Relaxed crystal structures

Rb2LiVI6 (C2/m), relaxed in r2SCAN+rVV10:
{"group": "C2/m", "cell": {"a": 13.577, "b": 7.975, "c": 6.982, "beta": 99.04}, "sites": [["Rb", "4i", 0.3333, 0, 0.2625], ["Li", "2a", 0, 0, 0], ["V", "2c", 0, 0, 0.5], ["I", "4i", 0.1672, 0, 0.7902], ["I", "8j", 0.0848, 0.2449, 0.2946]]}

LiMnVF6 (P42nm), relaxed in r2SCAN+rVV10:
{"group": "P4_2nm", "cell": {"a": 4.683, "c": 9.345}, "sites": [["Li", "2a", 0, 0, 0], ["Mn", "2a", 0, 0, 0.3338], ["V", "2a", 0, 0, 0.6675], ["F", "4c", 0.3021, 0.3021, 0.0122], ["F", "4c", 0.3109, 0.3109, 0.3275], ["F", "4c", 0.29, 0.29, 0.6637]]}

LiV2F6 (P-31c), relaxed in r2SCAN+rVV10:
{"group": "P-31c", "cell": {"a": 4.991, "c": 8.898}, "sites": [["V", "2b", 0, 0, 0], ["Li", "2c", "1/3", "2/3", 0.25], ["V", "2d", "2/3", "1/3", 0.25], ["F", "12i", 0.3342, 0.0012, 0.1283]]}

LiCrVF6 (P42nm), relaxed in r2SCAN+rVV10:
{"group": "P4_2nm", "cell": {"a": 4.636, "c": 9.139}, "sites": [["Li", "2a", 0, 0, 0], ["Cr", "2a", 0, 0, 0.3329], ["V", "2a", 0, 0, 0.6698], ["F", "4c", 0.1905, 0.1905, 0.1719], ["F", "4c", 0.1949, 0.1949, 0.4921], ["F", "4c", 0.2057, 0.2057, 0.837]]}

LiCrVF6 (P-31c), relaxed in r2SCAN+rVV10:
{"group": "P-31c", "cell": {"a": 4.968, "c": 8.934}, "sites": [["V", "2b", 0, 0, 0], ["Li", "2c", "1/3", "2/3", 0.25], ["Cr", "2d", "2/3", "1/3", 0.25], ["F", "12i", 0.3456, 0.0078, 0.1312]]}

LiCrVF6 (P-31c), relaxed in r2SCAN+rVV10:
{"group": "P-31c", "cell": {"a": 4.959, "c": 8.822}, "sites": [["Cr", "2b", 0, 0, 0], ["Li", "2c", "1/3", "2/3", 0.25], ["V", "2d", "2/3", "1/3", 0.25], ["F", "12i", 0.3187, -0.0089, 0.1249]]}

LiMnVO4 (Imma), relaxed in r2SCAN+rVV10:
{"group": "Imma", "cell": {"a": 5.887, "b": 5.946, "c": 8.191}, "sites": [["Mn", "4a", 0, 0, 0], ["Li", "4d", 0.25, 0.25, 0.75], ["V", "4e", 0, 0.25, 0.3769], ["O", "8h", 0, 0.0148, 0.2552], ["O", "8i", 0.2554, 0.25, 0.0012]]}

LiMn2VO6 (R3), relaxed in r2SCAN+rVV10:
{"group": "R3", "cell": {"a": 4.885, "c": 13.785}, "sites": [["V", "3a", 0, 0, 0.144], ["Mn", "3a", 0, 0, 0.3462], ["Li", "3a", 0, 0, 0.6253], ["Mn", "3a", 0, 0, 0.8416], ["O", "9b", 0.319, 0.0318, 0.2404], ["O", "9b", 0.677, 0.9844, 0.7529]]}

LiMn2VO6 (R3), relaxed in r2SCAN+rVV10:
{"group": "R3", "cell": {"a": 4.882, "c": 13.454}, "sites": [["V", "3a", 0, 0, 0.144], ["Mn", "3a", 0, 0, 0.3412], ["Mn", "3a", 0, 0, 0.6535], ["Li", "3a", 0, 0, 0.8623], ["O", "9b", 0.286, 0.9763, 0.2493], ["O", "9b", 0.6821, 0.9988, 0.7418]]}

LiMn2VO6 (R3), relaxed in r2SCAN+U:
{"group": "R3", "cell": {"a": 4.908, "c": 13.54}, "sites": [["V", "3a", 0, 0, 0.142], ["Mn", "3a", 0, 0, 0.339], ["Mn", "3a", 0, 0, 0.6525], ["Li", "3a", 0, 0, 0.8622], ["O", "9b", 0.2851, 0.9759, 0.248], ["O", "9b", 0.6835, 0.9997, 0.7396]]}
